Crystal record: CeZrSbO6 (P312)

This crystal was derived from LaZrSbO6 (P312; itself a constructed crystal) by replacing La by Ce.

The geometry is from PBEsol (VASP, 520 eV cutoff) under symmetry constraints. Single-point runs followed with PBEsol+SOC (VASP). Values from the machine-learned potential SevenNet-l3i5 follow a separate relaxation.

Computing times, on virtual CPUs of a shared Intel Xeon server
Method | k-points | One run
PBEsol (VASP) | 7×7×7 | 3.7 min on 2 CPUs
PBEsol+SOC (VASP) | 7×7×7 | 4.5 min on 8 CPUs
TASK (VASP) | 7×7×7 | 5.3 min on 2 CPUs
HSE06 (VASP) | 6×6×6 | 31 min on 16 CPUs
M06-SX (VASP) | 4×4×4 | 33 min on 16 CPUs
SevenNet-l3i5 | n/a | under 1 s on 1 CPU
One run is the wall time to compute the 9-atom cell from scratch, at fixed geometry with those k-points, plus any analysis of its bands, orbitals and charges, which differs between methods. HSE06 (VASP) takes its exact exchange from every second k-point along each axis.

PBEsol often misses the gap of magnetic compounds like this one. The spins were started parallel, and another order may lie lower.

The crystal is trigonal (P312). Its primitive cell in JSON:
{"lattice_angstrom": [[5.414, 0.0, 0.0], [-2.707, 4.6887, 0.0], [0.0, 0.0, 4.9662]], "species": ["O", "O", "O", "O", "O", "O", "Zr", "Sb", "Ce"], "fractional": [[0.3649, 0.0116, 0.2773], [0.9884, 0.3533, 0.2773], [0.6467, 0.6351, 0.2773], [0.9884, 0.6351, 0.7227], [0.6467, 0.0116, 0.7227], [0.3649, 0.3533, 0.7227], [0.3333, 0.6667, 0.5], [0.6667, 0.3333, 0.5], [0.0, 0.0, 0.0]]}

Formation energy (eV/atom): PBEsol gives −2.702, SevenNet-l3i5 gives −2.581
Spin moment per atom (μB): PBEsol gives 0.10, PBEsol+SOC gives 0.09
Volume per atom (Å³): PBEsol gives 14.01, SevenNet-l3i5 gives 14.63
Bulk modulus (GPa): SevenNet-l3i5 gives 111

It has no band gap in PBEsol, and the states at the Fermi level are mainly Ce f.

At 0 K, SevenNet-l3i5 finds no imaginary vibration in a supercell of 72 atoms.